Relaxed structures: Fd-3m C(100) on Pm-3m PbTiO3(100)

9 cells of C(100) on 4 of PbTiO3(100), with [01-1] along [010]; the film is strained by +4.1% and +4.1% in the plane and −1.0% along its normal. The learned potential PET-MAD placed the film on the substrate, for up to three pairs of terminations. DFT then relaxed up to 6 Å on each side of the interface, with the rest of the substrate held and the rest of the film rigid, and the same atoms of each slab alone.

The interface (C144H18O60Pb20Ti20), relaxed in r2SCAN+rVV10:
262
Lattice="7.8592 0 0 0 7.8592 0 0 0 48" pbc="T T F"
O 2.028 0.051 6.672
O 5.957 0.051 6.672
O 0.057 2.022 6.668
O 3.987 2.022 6.668
O 2.028 3.98 6.672
O 5.957 3.98 6.672
O 0.057 5.951 6.668
O 3.987 5.951 6.668
Ti 1.885 1.895 6.812
Ti 5.815 1.895 6.812
Ti 1.885 5.824 6.812
Ti 5.815 5.824 6.812
Pb 3.807 3.829 8.504
Pb 7.737 3.829 8.504
Pb 3.807 7.758 8.504
Pb 7.737 7.758 8.504
O 2.018 2.011 8.637
O 5.947 2.011 8.637
O 2.018 5.941 8.637
O 5.947 5.941 8.637
O 2.021 0.035 10.637
O 5.951 0.035 10.637
O 0.043 2.012 10.635
O 3.972 2.012 10.635
O 2.021 3.965 10.637
O 5.951 3.965 10.637
O 0.043 5.941 10.635
O 3.972 5.941 10.635
Ti 1.895 1.903 10.657
Ti 5.824 1.903 10.657
Ti 1.895 5.833 10.657
Ti 5.824 5.833 10.657
Pb 0 0 12.577
Pb 3.93 0 12.577
O 1.965 1.965 12.577
O 5.894 1.965 12.577
Pb 0 3.93 12.577
Pb 3.93 3.93 12.577
O 1.965 5.894 12.577
O 5.894 5.894 12.577
O 1.965 0 14.542
O 5.894 0 14.542
O 0 1.965 14.542
Ti 1.965 1.965 14.542
O 3.93 1.965 14.542
Ti 5.894 1.965 14.542
O 1.965 3.93 14.542
O 5.894 3.93 14.542
O 0 5.894 14.542
Ti 1.965 5.894 14.542
O 3.93 5.894 14.542
Ti 5.894 5.894 14.542
Pb 0 0 16.507
Pb 3.93 0 16.507
O 1.965 1.965 16.507
O 5.894 1.965 16.507
Pb 0 3.93 16.507
Pb 3.93 3.93 16.507
O 1.965 5.894 16.507
O 5.894 5.894 16.507
O 1.965 0 18.472
O 5.894 0 18.472
O 0 1.965 18.472
Ti 1.965 1.965 18.472
O 3.93 1.965 18.472
Ti 5.894 1.965 18.472
O 1.965 3.93 18.472
O 5.894 3.93 18.472
O 0 5.894 18.472
Ti 1.965 5.894 18.472
O 3.93 5.894 18.472
Ti 5.894 5.894 18.472
O 1.913 5.925 20.428
O 5.894 5.932 20.42
Pb 0.031 7.727 20.411
Pb 3.976 7.727 20.424
O 1.844 1.886 20.473
O 5.999 1.872 20.473
Pb 0.043 4.15 20.52
Pb 3.977 4.125 20.574
Ti 2.066 1.989 22.247
O 3.914 1.889 22.307
Ti 5.885 2.001 22.252
O 3.908 5.944 22.302
O 1.915 3.845 22.433
O 5.853 3.863 22.374
O 7.838 5.773 22.447
O 1.764 0.05 22.617
O 6.013 0.024 22.616
Ti 2.028 5.969 22.642
Ti 5.814 5.954 22.65
O 7.777 2.015 22.9
Pb 7.831 0.038 24.27
Pb 0.016 4.152 24.279
O 5.949 5.704 24.386
O 1.882 5.75 24.379
Pb 3.917 4.287 25.308
Pb 3.91 0.711 25.48
O 1.378 1.933 26.005
O 6.465 1.957 26.005
C 3.915 2.383 27.108
C 1.336 2.265 27.194
C 6.501 2.269 27.198
C 3.916 5.507 27.274
C 3.917 7.101 27.288
C 1.305 5.591 27.436
C 6.533 5.594 27.438
C 1.301 6.983 27.434
C 6.536 6.985 27.434
C 2.653 2.398 27.975
C 5.179 2.394 27.973
C 7.85 2.364 27.988
C 2.629 5.112 28.088
C 5.207 5.114 28.085
C 7.849 5.106 28.095
C 2.625 7.478 28.092
C 5.21 7.476 28.09
C 7.849 7.471 28.095
C 2.604 1.01 28.897
C 5.233 1.008 28.894
C 7.845 1 28.908
C 2.61 3.717 28.891
C 5.226 3.716 28.888
C 7.848 3.705 28.893
C 2.626 6.292 29.109
C 5.211 6.292 29.111
C 7.848 6.288 29.137
C 1.299 1.036 29.808
C 3.92 1.04 29.8
C 6.534 1.036 29.81
C 1.303 3.686 29.8
C 3.919 3.692 29.801
C 6.533 3.688 29.802
C 1.307 6.29 29.944
C 3.917 6.291 29.941
C 6.531 6.289 29.945
C 1.299 2.362 30.702
C 3.918 2.365 30.698
C 6.538 2.362 30.702
C 1.298 4.973 30.752
C 3.919 4.974 30.752
C 6.539 4.973 30.755
C 1.3 7.604 30.756
C 3.918 7.606 30.752
C 6.536 7.604 30.756
C 2.608 2.361 31.62
C 5.228 2.361 31.62
C 7.848 2.361 31.62
C 2.608 4.981 31.62
C 5.228 4.981 31.62
C 7.848 4.981 31.62
C 2.608 7.6 31.62
C 5.228 7.6 31.62
C 7.848 7.6 31.62
C 2.608 1.051 32.501
C 5.228 1.051 32.501
C 7.848 1.051 32.501
C 2.608 3.671 32.501
C 5.228 3.671 32.501
C 7.848 3.671 32.501
C 2.608 6.29 32.501
C 5.228 6.29 32.501
C 7.848 6.29 32.501
C 1.298 1.051 33.382
C 3.918 1.051 33.382
C 6.538 1.051 33.382
C 1.298 3.671 33.382
C 3.918 3.671 33.382
C 6.538 3.671 33.382
C 1.298 6.29 33.382
C 3.918 6.29 33.382
C 6.538 6.29 33.382
C 1.298 2.361 34.262
C 3.918 2.361 34.262
C 6.538 2.361 34.262
C 1.298 4.981 34.262
C 3.918 4.981 34.262
C 6.538 4.981 34.262
C 1.298 7.6 34.262
C 3.918 7.6 34.262
C 6.538 7.6 34.262
C 2.608 2.361 35.143
C 5.228 2.361 35.143
C 7.848 2.361 35.143
C 2.608 4.981 35.143
C 5.228 4.981 35.143
C 7.848 4.981 35.143
C 2.608 7.6 35.143
C 5.228 7.6 35.143
C 7.848 7.6 35.143
C 2.608 1.051 36.024
C 5.228 1.051 36.024
C 7.848 1.051 36.024
C 2.608 3.671 36.024
C 5.228 3.671 36.024
C 7.848 3.671 36.024
C 2.608 6.29 36.024
C 5.228 6.29 36.024
C 7.848 6.29 36.024
C 1.299 1.05 36.901
C 3.919 1.05 36.901
C 6.539 1.05 36.901
C 1.299 3.67 36.901
C 3.919 3.67 36.901
C 6.539 3.67 36.901
C 1.299 6.29 36.901
C 3.919 6.29 36.901
C 6.539 6.29 36.901
C 1.299 2.361 37.78
C 3.919 2.361 37.78
C 6.539 2.361 37.78
C 1.299 4.98 37.78
C 3.919 4.98 37.78
C 6.539 4.98 37.78
C 1.299 7.6 37.78
C 3.919 7.6 37.78
C 6.539 7.6 37.78
C 2.61 2.357 38.654
C 5.229 2.357 38.654
C 7.849 2.357 38.654
C 2.61 4.977 38.654
C 5.229 4.977 38.654
C 7.849 4.977 38.654
C 2.61 7.597 38.654
C 5.229 7.597 38.654
C 7.849 7.597 38.654
C 2.61 1.043 39.547
C 5.23 1.043 39.547
C 7.85 1.043 39.547
C 2.61 3.663 39.547
C 5.23 3.663 39.547
C 7.85 3.663 39.547
C 2.61 6.283 39.547
C 5.23 6.283 39.547
C 7.85 6.283 39.547
C 1.301 1.196 40.374
C 3.921 1.196 40.374
C 6.54 1.196 40.374
C 1.301 3.816 40.374
C 3.921 3.816 40.374
C 6.54 3.816 40.374
C 1.301 6.436 40.374
C 3.921 6.436 40.374
C 6.54 6.436 40.374
H 1.297 2.203 40.644
H 3.917 2.203 40.644
H 6.537 2.203 40.644
H 1.297 4.823 40.644
H 3.917 4.823 40.644
H 6.537 4.823 40.644
H 1.297 7.443 40.644
H 3.917 7.443 40.644
H 6.537 7.443 40.644
H 1.304 0.755 41.369
H 3.924 0.755 41.369
H 6.543 0.755 41.369
H 1.304 3.375 41.369
H 3.924 3.375 41.369
H 6.543 3.375 41.369
H 1.304 5.994 41.369
H 3.924 5.994 41.369
H 6.543 5.994 41.369
